Relaxed structures from a DFT study of these cases:
- the reaction O-H* + HfCp(NMe2)3 → O-Hf(C5H5)(NMe2)2* + HNMe2 (HfCp(NMe2)3 = (cyclopentadienyl)tris(dimethylamido)hafnium) at a full inhibitor layer of ethanol (bound by EtOH + OH* → C2H5O* + H2O; 5.9 per nm²), less one molecule per cell, on amorphous HfO2 with 6.7 OH per nm²
- (cyclopentadienyl)tris(dimethylamido)hafnium adsorbed on a full inhibitor layer of ethanol (bound by EtOH + OH* → C2H5O* + H2O; 5.9 per nm²), less one molecule per cell, on amorphous HfO2 with 6.7 OH per nm²
- the reaction [C2H5O]* + HfCp(NMe2)3 → NMe2* + [C2H5O]Hf(C5H5)(NMe2)2 (HfCp(NMe2)3 = (cyclopentadienyl)tris(dimethylamido)hafnium) at a full inhibitor layer of ethanol (bound by EtOH + OH* → C2H5O* + H2O; 5.9 per nm²), less one molecule per cell, on amorphous HfO2 with 6.7 OH per nm²
- the reaction [C2H5O]* + HfCp(NMe2)3 → NMe2* + [C2H5O]Hf(C5H5)(NMe2)2 (HfCp(NMe2)3 = (cyclopentadienyl)tris(dimethylamido)hafnium) at a full inhibitor layer of ethanol (bound by EtOH + OH* → C2H5O* + H2O; 5.9 per nm²) on amorphous HfO2 with 6.7 OH per nm²
- the reaction O-H* + HfCp(NMe2)3 → O-Hf(C5H5)(NMe2)2* + HNMe2 (HfCp(NMe2)3 = (cyclopentadienyl)tris(dimethylamido)hafnium) at a full inhibitor layer of ethanol (bound by EtOH + OH* → C2H5O* + H2O; 5.9 per nm²) on amorphous HfO2 with 6.7 OH per nm²
- (cyclopentadienyl)tris(dimethylamido)hafnium adsorbed on a full inhibitor layer of ethanol (bound by EtOH + OH* → C2H5O* + H2O; 5.9 per nm²) on amorphous HfO2 with 6.7 OH per nm²

They can include metastable forms and reference structures, such as a clean host or a free molecule. Learned potentials proposed many of the starting structures, and made any amorphous part.

A slab (C23H61Hf29N3O63), relaxed in r2SCAN+rVV10 with the first 49 atoms held:
179
Lattice="11.0452 0 0 -0.3012 10.8186 0 0 0 32.5" pbc="T T F"
H 3.936 6.808 6
O 4.147 7.473 6.655
H 0.503 1.544 7.021
H 2.618 3.776 7.005
O 1.034 0.885 7.479
O 1.971 3.436 7.627
H 6.892 8.544 7.691
O 1.544 9.102 7.869
O 9.528 8.735 8.066
Hf 3.057 7.979 8.209
H 4.377 10.627 8.22
O 2.018 6.307 8.3
O 4.565 9.685 8.312
O 6.901 8.257 8.61
Hf -0.088 9.996 8.559
O 10.165 4.413 8.75
Hf 2.333 1.742 8.914
O 4.261 1.958 8.916
Hf 1.026 4.792 8.981
H 6.879 6.044 8.958
O 9.872 0.572 9.287
O 6.962 5.309 9.578
O 7.571 2.533 9.751
Hf 8.725 8.243 9.782
O 1.72 0.124 9.932
Hf 5.617 9.168 10.042
O 1.548 3.061 10.13
Hf 8.717 4.309 10.109
O 3.958 7.954 10.117
Hf 5.618 2.347 10.356
O 9.403 6.454 10.389
O 10.53 9.066 10.431
O 5.564 0.263 10.567
Hf 8.797 1.012 10.78
O 7.66 9.826 10.836
O 0.983 5.385 10.872
O 5.046 4.194 10.951
O 6.887 7.56 10.973
O 9.74 2.813 11.216
Hf 6.206 5.764 11.69
O 1.466 8.172 11.661
Hf 0.733 10.249 11.7
Hf -0.152 6.857 11.828
Hf 0.517 3.438 11.92
O 7.726 4.499 11.956
O 4.279 2.079 12.061
O 6.846 1.814 12.203
Hf 3.387 7.977 12.179
O 5.192 9.052 12.168
O 9.972 0.181 12.259
O 1 1.493 12.356
O 4.174 6.121 12.35
Hf 5.156 0.297 12.633
O 10.281 5.04 12.587
O 2.787 10.192 12.552
Hf 4.037 3.961 12.817
O 9.406 8.106 12.806
Hf 7.378 8.68 12.753
O 2.069 4.003 13.154
O 6.753 6.879 13.46
O 6.712 10.461 13.479
Hf 7.475 3.15 13.587
O 5.8 4.308 13.619
O 0.447 9.915 13.733
O 0.401 6.871 13.9
Hf 10.784 1.071 13.995
O -0.06 3.161 14.21
O 3.02 8.119 14.243
O 8.856 1.747 14.287
O 4.476 0.052 14.537
Hf 10.246 5.151 14.568
Hf 10.158 8.609 14.749
O 8.296 4.705 14.832
Hf 2.25 10.093 14.759
O 3.86 2.793 14.88
O 7.906 8.742 14.878
O 6.538 1.882 15.025
H 5.69 5.005 14.952
Hf 7.884 0.153 15.138
O 1.54 1.237 15.101
Hf 1.873 3.349 15.125
O 3.226 5.216 15.133
Hf 1.932 6.794 15.343
Hf 7.482 6.647 15.384
O 9.602 10.522 15.384
O 9.515 6.838 15.602
O 0.762 5.043 15.804
O 5.807 5.458 15.86
O 0.995 8.627 15.859
Hf 4.844 1.454 15.954
O 6.486 0.008 16.718
O 3.077 10.798 16.689
Hf 4.187 4.883 16.969
H 5.944 9.944 17.027
H 7.833 3.158 17.08
O 2.506 3.525 17.19
O 2.913 6.62 17.209
O 7.151 7.319 17.233
O 5.154 2.952 17.428
H 8.532 8.85 17.366
H 2.939 8.59 17.739
H 2.008 1.067 17.786
C 2.581 0.137 17.863
H 7.317 4.612 17.941
H 1.553 10.138 17.904
C 7.464 3.535 18.037
C 7.957 8.162 18.008
H 0.785 2.855 18.105
H 1.001 4.606 18.106
C 1.527 3.655 18.233
C 2.91 7.619 18.233
H 9.602 10.52 18.214
H 9.939 1.459 18.325
H 9.581 6.773 18.275
C 6.179 2.841 18.432
H 0.781 7.654 18.513
H 8.417 0.595 18.599
H 6.372 1.776 18.598
H 7.32 8.8 18.638
O 4.869 5.428 18.701
C 9.495 0.554 18.775
H 8.221 3.35 18.804
H 3.823 7.51 18.817
C 8.924 7.392 18.891
H 4.169 0.991 19.041
C 3.473 0.148 19.086
C 1.684 7.503 19.107
H 3.76 10.051 19.152
H 5.785 3.26 19.364
H 5.79 7.085 19.474
H 9.539 8.083 19.477
H 6.225 10.522 19.496
C 2.164 3.567 19.602
H 1.633 6.521 19.583
H 8.383 6.738 19.578
H 2.673 2.613 19.743
H 2.895 4.365 19.735
C 5.549 6.05 19.75
H 0.233 10.189 19.845
H 0.742 1.123 19.894
H 6.513 5.54 19.899
H 1.709 8.263 19.894
H 2.897 0.245 20.008
N 9.804 0.463 20.188
C 0.188 0.287 20.348
H 1.399 3.67 20.375
C 6.242 10.493 20.575
H 9.056 4.378 20.693
H 10.17 3.004 20.824
H 3.799 6.532 20.929
C 4.756 6.019 21.044
H 7.345 8.603 21.005
H 5.479 1.547 21.135
H 0.464 0.233 21.401
C 5.983 0.642 21.44
C 9.44 3.602 21.373
H 4.559 4.991 21.356
C 6.827 9.477 21.374
Hf 8.525 0.73 21.762
H 6.945 4.324 21.8
H 5.315 6.519 21.84
N 8.367 2.765 21.884
H 9.968 4.124 22.187
C 7.359 3.593 22.51
C 6.629 9.823 22.73
C 6.226 0.232 22.771
H 9.535 9.114 22.812
H 6.536 2.995 22.899
N 9.787 0.342 23.31
H 7.78 4.169 23.349
H 6.967 9.26 23.587
H -0.033 9.72 23.563
C 9.915 9.803 23.573
H 5.934 0.761 23.666
H 9.989 2.279 24.077
H 0.375 1.252 24.292
C 10.319 1.262 24.291
H 9.57 9.442 24.555
H 9.996 1.004 25.311

A slab (C12H38Hf28O63), relaxed in r2SCAN+rVV10 with the first 49 atoms held:
141
Lattice="11.0452 0 0 -0.3012 10.8186 0 0 0 30" pbc="T T F"
H 3.936 6.808 6
O 4.147 7.473 6.655
H 0.503 1.544 7.021
H 2.618 3.776 7.005
O 1.034 0.885 7.479
O 1.971 3.436 7.627
H 6.892 8.544 7.691
O 1.544 9.102 7.87
O 9.528 8.735 8.066
Hf 3.057 7.979 8.209
H 4.377 10.627 8.22
O 2.018 6.307 8.3
O 4.565 9.685 8.312
O 6.901 8.257 8.61
Hf -0.088 9.996 8.559
O 10.165 4.413 8.75
Hf 2.333 1.742 8.914
O 4.261 1.958 8.916
Hf 1.026 4.792 8.981
H 6.879 6.044 8.958
O 9.872 0.572 9.287
O 6.962 5.309 9.578
O 7.571 2.533 9.751
Hf 8.725 8.243 9.782
O 1.72 0.124 9.932
Hf 5.617 9.168 10.042
O 1.548 3.061 10.13
Hf 8.717 4.309 10.109
O 3.958 7.954 10.117
Hf 5.618 2.347 10.356
O 9.403 6.454 10.389
O 10.53 9.066 10.431
O 5.564 0.263 10.567
Hf 8.797 1.012 10.78
O 7.66 9.826 10.836
O 0.983 5.385 10.872
O 5.046 4.194 10.951
O 6.887 7.56 10.973
O 9.74 2.813 11.216
Hf 6.206 5.764 11.69
O 1.466 8.172 11.661
Hf 0.733 10.249 11.7
Hf -0.152 6.857 11.828
Hf 0.517 3.438 11.92
O 7.726 4.499 11.956
O 4.279 2.079 12.061
O 6.846 1.814 12.203
Hf 3.387 7.977 12.179
O 5.192 9.052 12.168
O 9.969 0.18 12.261
O 4.175 6.12 12.349
O 1 1.492 12.355
Hf 5.157 0.297 12.634
O 10.28 5.04 12.586
O 2.786 10.191 12.551
Hf 4.039 3.962 12.817
O 9.406 8.105 12.805
Hf 7.379 8.68 12.752
O 2.071 4 13.152
O 6.754 6.881 13.465
O 6.712 10.46 13.476
Hf 7.473 3.15 13.589
O 5.799 4.311 13.621
O 0.446 9.913 13.732
O 0.398 6.871 13.9
Hf 10.783 1.071 13.994
O -0.061 3.16 14.206
O 3.019 8.115 14.242
O 8.856 1.749 14.289
O 4.471 0.041 14.538
Hf 10.241 5.152 14.567
Hf 10.156 8.61 14.748
O 8.293 4.709 14.836
Hf 2.247 10.087 14.761
O 3.86 2.791 14.887
O 7.912 8.746 14.876
O 6.53 1.876 15.01
H 5.691 5.007 14.96
Hf 7.886 0.151 15.135
O 1.542 1.234 15.098
Hf 1.872 3.345 15.12
O 3.225 5.211 15.132
Hf 1.933 6.791 15.342
Hf 7.476 6.657 15.393
O 9.605 10.523 15.387
O 9.51 6.84 15.605
O 0.761 5.042 15.797
O 5.806 5.455 15.87
O 0.997 8.624 15.859
Hf 4.844 1.441 15.952
O 6.496 0.021 16.713
O 3.074 10.792 16.703
Hf 4.18 4.862 16.968
H 7.829 3.119 17.083
H 5.986 9.976 17.087
O 2.492 3.515 17.189
O 2.916 6.607 17.21
O 7.132 7.359 17.228
O 5.149 2.93 17.431
H 8.474 8.918 17.468
H 1.989 1.053 17.785
H 2.981 8.57 17.765
C 2.567 0.127 17.869
H 7.305 4.573 17.933
H 1.546 10.121 17.904
H 0.738 2.838 18.033
C 7.458 3.498 18.038
H 0.96 4.588 18.064
C 7.919 8.167 18.059
C 1.477 3.634 18.199
H 9.563 6.788 18.209
C 2.9 7.594 18.245
C 6.173 2.801 18.434
H 0.762 7.671 18.426
H 6.364 1.733 18.587
O 4.848 5.383 18.713
H 7.266 8.736 18.741
H 8.22 3.329 18.804
H 3.782 7.447 18.866
C 8.906 7.35 18.875
C 3.432 0.151 19.114
H 4.104 1.013 19.102
C 1.633 7.505 19.062
H 3.738 10.065 19.188
H 5.779 3.213 19.368
H 1.542 6.525 19.537
H 8.378 6.645 19.518
H 9.521 8 19.503
C 2.059 3.529 19.59
H 5.774 7.003 19.55
H 2.564 2.576 19.74
H 2.781 4.328 19.762
C 5.532 5.958 19.785
H 1.633 8.267 19.847
H 6.493 5.441 19.914
H 2.814 0.222 20.013
H 1.261 3.622 20.331
H 3.778 6.387 20.981
C 4.737 5.873 21.075
H 4.54 4.832 21.339
H 5.295 6.333 21.894

A slab (C23H61Hf29N3O63), relaxed in r2SCAN+rVV10 with the first 49 atoms held:
179
Lattice="11.0452 0 0 -0.3012 10.8186 0 0 0 32.5" pbc="T T F"
H 3.936 6.808 6
O 4.147 7.473 6.655
H 0.503 1.544 7.021
H 2.618 3.776 7.005
O 1.034 0.885 7.479
O 1.971 3.436 7.627
H 6.892 8.544 7.691
O 1.544 9.102 7.869
O 9.528 8.735 8.066
Hf 3.057 7.979 8.209
H 4.377 10.627 8.22
O 2.018 6.307 8.3
O 4.565 9.685 8.312
O 6.901 8.257 8.61
Hf -0.088 9.996 8.559
O 10.165 4.413 8.75
Hf 2.333 1.742 8.914
O 4.261 1.958 8.916
Hf 1.026 4.792 8.981
H 6.879 6.044 8.958
O 9.872 0.572 9.287
O 6.962 5.309 9.578
O 7.571 2.533 9.751
Hf 8.725 8.243 9.782
O 1.72 0.124 9.932
Hf 5.617 9.168 10.042
O 1.548 3.061 10.13
Hf 8.717 4.309 10.109
O 3.958 7.954 10.117
Hf 5.618 2.347 10.356
O 9.403 6.454 10.389
O 10.53 9.066 10.431
O 5.564 0.263 10.567
Hf 8.797 1.012 10.78
O 7.66 9.826 10.836
O 0.983 5.385 10.872
O 5.046 4.194 10.951
O 6.887 7.56 10.973
O 9.74 2.813 11.216
Hf 6.206 5.764 11.69
O 1.466 8.172 11.661
Hf 0.733 10.249 11.7
Hf -0.152 6.857 11.828
Hf 0.517 3.438 11.92
O 7.726 4.499 11.956
O 4.279 2.079 12.061
O 6.846 1.814 12.203
Hf 3.387 7.977 12.179
O 5.192 9.052 12.168
O 9.942 0.188 12.273
O 0.987 1.489 12.342
O 4.176 6.126 12.345
O 10.267 5.048 12.56
O 2.788 10.184 12.574
Hf 5.209 0.285 12.665
Hf 4.019 3.968 12.775
O 9.398 8.112 12.813
Hf 7.358 8.715 12.786
O 2.047 4.054 13.124
O 6.741 6.903 13.457
Hf 7.439 3.117 13.617
O 5.777 4.284 13.62
O 6.671 10.426 13.622
O 0.442 9.91 13.721
O 0.4 6.865 13.889
Hf 10.744 1.074 13.981
O 10.953 3.17 14.155
O 3.003 8.109 14.253
O 8.828 1.762 14.414
Hf 10.213 5.152 14.531
O 4.466 0.025 14.573
O 3.794 2.834 14.72
Hf 10.149 8.596 14.732
Hf 2.236 10.065 14.741
O 8.263 4.734 14.774
H 5.603 5.137 14.889
O 7.939 8.718 14.948
O 1.53 1.275 15.043
O 6.45 1.787 15.101
Hf 1.813 3.385 15.063
O 3.186 5.241 15.109
Hf 1.89 6.797 15.347
Hf 7.944 0.134 15.387
Hf 7.5 6.655 15.386
O 9.66 10.512 15.368
O 9.54 6.817 15.589
O 0.716 5.027 15.788
O 5.724 5.587 15.79
Hf 4.654 1.571 15.855
O 0.985 8.629 15.865
H 7.665 3.309 16.539
O 3.307 0.057 16.699
Hf 4.162 4.935 16.937
O 2.533 3.515 17.103
H 1.405 0.685 17.189
O 5.123 3.023 17.317
O 2.788 6.52 17.257
O 7.314 7.021 17.333
O 7.656 0.132 17.355
H 9.861 10.246 17.414
C 7.478 3.685 17.539
H 7.327 4.76 17.505
C 2.359 0.499 17.685
H 9 8.135 17.724
H 0.914 2.672 18.036
H 0.909 4.435 17.97
H 4.356 9.447 17.97
H 2.702 1.464 18.058
C 6.302 2.975 18.141
H 8.369 3.485 18.133
C 1.54 3.559 18.141
H 9.651 5.767 18.071
H 10.064 1.955 18.207
C 8.299 7.452 18.227
H 2.726 8.329 18.154
H 6.142 0.297 18.299
H 6.582 1.935 18.255
H 0.466 7.339 18.312
C 2.603 7.293 18.438
H 5.937 8.782 18.385
C 9.924 10.572 18.436
H 1.229 9.535 18.499
O 4.856 5.421 18.677
C 9.08 6.298 18.838
C 5.093 9.358 18.767
C 1.838 10.367 18.826
C 10.211 1.104 18.857
C 1.24 7.078 19.037
H 7.824 8.023 19.037
H 6.035 3.368 19.121
H 3.388 7.026 19.145
H 4.096 1.059 19.168
N 5.557 10.692 19.194
H 8.409 5.59 19.321
H 1.094 6.044 19.346
H 2.759 9.989 19.252
C 2.141 3.596 19.527
H 1.602 0.074 19.615
H 9.776 6.653 19.599
H 10.078 8.696 19.572
H 4.652 8.834 19.61
C 10.032 9.769 19.577
Hf 8.116 0.045 19.656
H 2.732 2.703 19.744
H 2.788 4.464 19.652
H 6.577 5.435 19.756
C 5.566 5.854 19.796
H 5.69 6.941 19.763
C 4.86 0.723 19.86
H 1.117 7.716 19.916
H 8.828 3.26 19.953
C 10.378 1.122 20.261
H 5.367 1.591 20.269
H 1.338 3.657 20.267
H 4.37 0.181 20.668
C 10.12 10.613 20.712
N 7.646 1.728 20.813
C 8.22 3.054 20.83
H 10.407 1.991 20.894
H 7.434 3.823 20.873
H 4.777 4.341 21.121
C 4.901 5.427 21.093
N 7.446 9.337 21.073
H 3.914 5.884 21.208
H 9.324 8.35 21.326
H 5.387 9.8 21.36
H 7.909 7.328 21.533
H 5.791 8.096 21.558
H 8.853 3.215 21.722
C 8.307 8.343 21.697
C 6.154 9.123 21.712
H 10.19 10.305 21.743
H 5.515 5.722 21.947
C 6.98 1.556 22.094
H 6.435 0.621 22.159
H 6.263 2.373 22.283
H 8.348 8.488 22.788
H 6.235 9.26 22.802
H 7.705 1.574 22.924

A slab (C21H54Hf29N2O63), relaxed in r2SCAN+rVV10 with the first 49 atoms held:
169
Lattice="11.0452 0 0 -0.3012 10.8186 0 0 0 32.5" pbc="T T F"
H 3.936 6.808 6
O 4.147 7.473 6.655
H 0.503 1.544 7.021
H 2.618 3.776 7.005
O 1.034 0.885 7.479
O 1.971 3.436 7.627
H 6.892 8.544 7.691
O 1.544 9.102 7.869
O 9.528 8.735 8.066
Hf 3.057 7.979 8.209
H 4.377 10.627 8.22
O 2.018 6.307 8.3
O 4.565 9.685 8.312
O 6.901 8.257 8.61
Hf -0.088 9.996 8.559
O 10.165 4.413 8.75
Hf 2.333 1.742 8.914
O 4.261 1.958 8.916
Hf 1.026 4.792 8.981
H 6.879 6.044 8.958
O 9.872 0.572 9.287
O 6.962 5.309 9.578
O 7.571 2.533 9.751
Hf 8.725 8.243 9.782
O 1.72 0.124 9.932
Hf 5.617 9.168 10.042
O 1.548 3.061 10.13
Hf 8.717 4.309 10.109
O 3.958 7.954 10.117
Hf 5.618 2.347 10.356
O 9.403 6.454 10.389
O 10.53 9.066 10.431
O 5.564 0.263 10.567
Hf 8.797 1.012 10.78
O 7.66 9.826 10.836
O 0.983 5.385 10.872
O 5.046 4.194 10.951
O 6.887 7.56 10.973
O 9.74 2.813 11.216
Hf 6.206 5.764 11.69
O 1.466 8.172 11.661
Hf 0.733 10.249 11.7
Hf -0.152 6.857 11.828
Hf 0.517 3.438 11.92
O 7.726 4.499 11.956
O 4.279 2.079 12.061
O 6.846 1.814 12.203
Hf 3.387 7.977 12.179
O 5.192 9.052 12.168
O 9.973 0.19 12.26
O 1.01 1.5 12.364
O 4.176 6.128 12.352
O 10.263 5.041 12.562
O 2.789 10.195 12.571
Hf 5.183 0.288 12.651
Hf 4.019 3.964 12.79
O 9.395 8.125 12.804
Hf 7.353 8.672 12.78
O 2.044 4.062 13.142
O 6.776 6.86 13.461
Hf 7.427 3.144 13.605
O 5.766 4.3 13.641
O 6.683 10.422 13.558
O 0.457 9.921 13.726
O 0.404 6.873 13.867
Hf 10.767 1.077 13.982
O -0.077 3.163 14.184
O 3.004 8.122 14.249
O 8.84 1.765 14.353
Hf 10.215 5.146 14.533
O 4.474 0.001 14.571
O 3.77 2.779 14.721
Hf 10.149 8.609 14.715
O 8.267 4.711 14.842
Hf 2.233 10.085 14.777
O 6.464 1.806 15.02
H 5.528 5.275 14.963
O 7.907 8.703 14.96
O 1.519 1.246 15.121
Hf 1.826 3.385 15.096
O 3.193 5.235 15.139
Hf 7.925 0.146 15.245
Hf 1.887 6.81 15.325
O 9.632 10.512 15.349
Hf 7.531 6.631 15.442
O 9.569 6.832 15.553
Hf 4.711 1.546 15.848
O 0.72 5.053 15.769
O 5.685 5.7 15.856
O 0.977 8.638 15.857
O 3.423 0.068 16.768
H 7.697 2.986 16.987
Hf 4.103 5.018 17.001
O 7.34 0.211 17.165
O 5.03 3.13 17.196
O 2.451 3.621 17.157
O 2.76 6.636 17.246
H 10.413 1.25 17.286
O 7.603 6.693 17.426
H 1.766 1.046 17.499
H 10.092 9.453 17.693
H 7.234 4.456 17.846
H 9.458 7.478 17.819
C 2.731 0.689 17.863
C 7.309 3.372 17.931
H 0.718 2.881 17.975
H 0.869 4.635 17.999
H 2.648 8.522 17.994
C 1.419 3.703 18.148
H 5.302 9.445 18.081
H 3.305 1.576 18.165
C 5.952 2.791 18.23
C 10.327 0.775 18.251
H 5.977 1.696 18.292
C 8.605 7.031 18.347
H 0.431 7.378 18.349
C 2.578 7.503 18.366
H 9.576 5.099 18.48
H 5.861 7.816 18.452
C 9.99 10.201 18.461
H 8.012 3.146 18.734
O 4.748 5.412 18.797
C 5.603 8.783 18.896
H 1.479 9.872 18.882
Hf 7.999 0.171 19.043
H 8.213 7.789 19.029
C 9.121 5.842 19.142
C 1.258 7.254 19.05
H 3.401 7.319 19.053
C 2.215 10.643 19.082
H 5.552 3.138 19.182
H 3.142 10.186 19.429
C 10.178 1.409 19.505
H 1.221 6.246 19.464
C 1.966 3.633 19.556
H 4.735 8.644 19.551
H 10.154 2.476 19.67
H 2.688 4.433 19.72
H 8.321 5.36 19.704
N 6.68 9.375 19.671
H 2.457 2.682 19.765
H 2.115 0.449 19.885
H 9.881 6.18 19.851
H 6.09 6.499 19.875
H 1.12 7.96 19.872
C 9.833 9.969 19.852
C 5.477 5.602 19.975
H 6.178 4.769 20.106
H 5.301 0.313 20.332
H 1.152 3.76 20.275
H 9.769 9.002 20.328
C 10.071 0.404 20.498
N 7.13 1.353 20.538
H 5.134 1.97 20.934
C 5.77 1.068 20.963
H 7.322 7.837 21.007
C 6.823 8.82 20.998
H 8.655 2.705 21.106
H 3.876 6.515 21.12
C 4.604 5.706 21.213
H 7.015 3.316 21.322
C 7.643 2.411 21.378
H 4.062 4.776 21.398
H 5.842 8.689 21.476
H 9.924 0.57 21.554
H 7.411 9.492 21.631
H 5.742 0.701 22.001
H 5.23 5.908 22.085
H 7.653 2.114 22.441

A slab (C12H38Hf28O63), relaxed in r2SCAN+rVV10 with the first 49 atoms held:
141
Lattice="11.0452 0 0 -0.3012 10.8186 0 0 0 30" pbc="T T F"
H 3.936 6.808 6
O 4.147 7.473 6.655
H 0.503 1.544 7.021
H 2.618 3.776 7.005
O 1.034 0.885 7.479
O 1.971 3.436 7.627
H 6.892 8.544 7.691
O 1.544 9.102 7.87
O 9.528 8.735 8.066
Hf 3.057 7.979 8.209
H 4.377 10.627 8.22
O 2.018 6.307 8.3
O 4.565 9.685 8.312
O 6.901 8.257 8.61
Hf -0.088 9.996 8.559
O 10.165 4.413 8.75
Hf 2.333 1.742 8.914
O 4.261 1.958 8.916
Hf 1.026 4.792 8.981
H 6.879 6.044 8.958
O 9.872 0.572 9.287
O 6.962 5.309 9.578
O 7.571 2.533 9.751
Hf 8.725 8.243 9.782
O 1.72 0.124 9.932
Hf 5.617 9.168 10.042
O 1.548 3.061 10.13
Hf 8.717 4.309 10.109
O 3.958 7.954 10.117
Hf 5.618 2.347 10.356
O 9.403 6.454 10.389
O 10.53 9.066 10.431
O 5.564 0.263 10.567
Hf 8.797 1.012 10.78
O 7.66 9.826 10.836
O 0.983 5.385 10.872
O 5.046 4.194 10.951
O 6.887 7.56 10.973
O 9.74 2.813 11.216
Hf 6.206 5.764 11.69
O 1.466 8.172 11.661
Hf 0.733 10.249 11.7
Hf -0.152 6.857 11.828
Hf 0.517 3.438 11.92
O 7.726 4.499 11.956
O 4.279 2.079 12.061
O 6.846 1.814 12.203
Hf 3.387 7.977 12.179
O 5.192 9.052 12.168
O 9.969 0.181 12.262
O 0.998 1.494 12.356
O 4.174 6.12 12.351
Hf 5.161 0.298 12.632
O 10.283 5.039 12.589
O 2.785 10.191 12.551
Hf 4.037 3.96 12.82
O 9.405 8.105 12.806
Hf 7.379 8.681 12.752
O 2.067 4.001 13.155
O 6.753 6.882 13.467
O 6.715 10.461 13.473
Hf 7.476 3.151 13.587
O 5.801 4.311 13.62
O 0.444 9.914 13.732
O 0.396 6.875 13.903
Hf 10.785 1.071 13.995
O -0.058 3.163 14.221
O 3.018 8.114 14.24
O 8.859 1.751 14.287
O 4.477 0.039 14.534
Hf 10.245 5.157 14.571
Hf 10.156 8.612 14.749
O 8.296 4.71 14.836
Hf 2.251 10.088 14.755
O 3.859 2.79 14.869
O 7.912 8.749 14.878
O 6.533 1.879 15.009
H 5.701 4.993 14.956
Hf 7.888 0.153 15.134
O 1.547 1.232 15.094
Hf 1.868 3.348 15.127
O 3.218 5.207 15.137
Hf 1.932 6.796 15.349
Hf 7.477 6.66 15.393
O 9.606 10.527 15.391
O 9.508 6.843 15.613
O 0.762 5.056 15.809
Hf 4.843 1.446 15.944
O 5.813 5.444 15.868
O 0.997 8.628 15.859
O 6.498 0.02 16.707
O 3.081 10.785 16.697
Hf 4.188 4.865 16.961
H 7.835 3.224 17.099
H 5.985 9.97 17.07
O 2.525 3.492 17.171
O 2.939 6.631 17.205
O 7.101 7.354 17.225
O 5.163 2.925 17.421
H 8.468 8.882 17.521
H 1.919 1.011 17.696
H 0.232 2.189 17.687
H 10.824 3.906 17.717
C 2.547 0.13 17.843
H 3.082 8.585 17.788
H 1.574 10.087 17.909
H 7.262 4.623 18.013
C 7.447 3.549 18.068
C 7.878 8.139 18.087
C 0.335 3.128 18.239
C 2.925 7.607 18.249
H 9.496 6.733 18.274
H 0.783 7.799 18.339
C 6.184 2.794 18.424
C 1.793 3.518 18.402
H 6.41 1.728 18.539
O 4.786 5.323 18.747
H 8.21 3.367 18.829
H 1.854 4.526 18.828
H 7.214 8.715 18.752
C 8.819 7.29 18.925
H 3.767 7.408 18.91
C 1.617 7.582 19.009
C 3.377 0.273 19.102
H 4.01 1.163 19.05
H 2.297 2.84 19.099
H 10.93 2.983 19.224
H 3.722 10.222 19.248
H 5.771 3.154 19.371
H 1.449 6.607 19.472
H 8.252 6.577 19.527
H 9.417 7.914 19.594
H 5.585 6.861 19.837
H 1.626 8.335 19.801
C 5.338 5.794 19.934
H 2.732 0.371 19.978
H 6.29 5.275 20.122
H 3.456 6.104 20.949
C 4.396 5.57 21.103
H 4.168 4.507 21.205
H 4.843 5.919 22.036
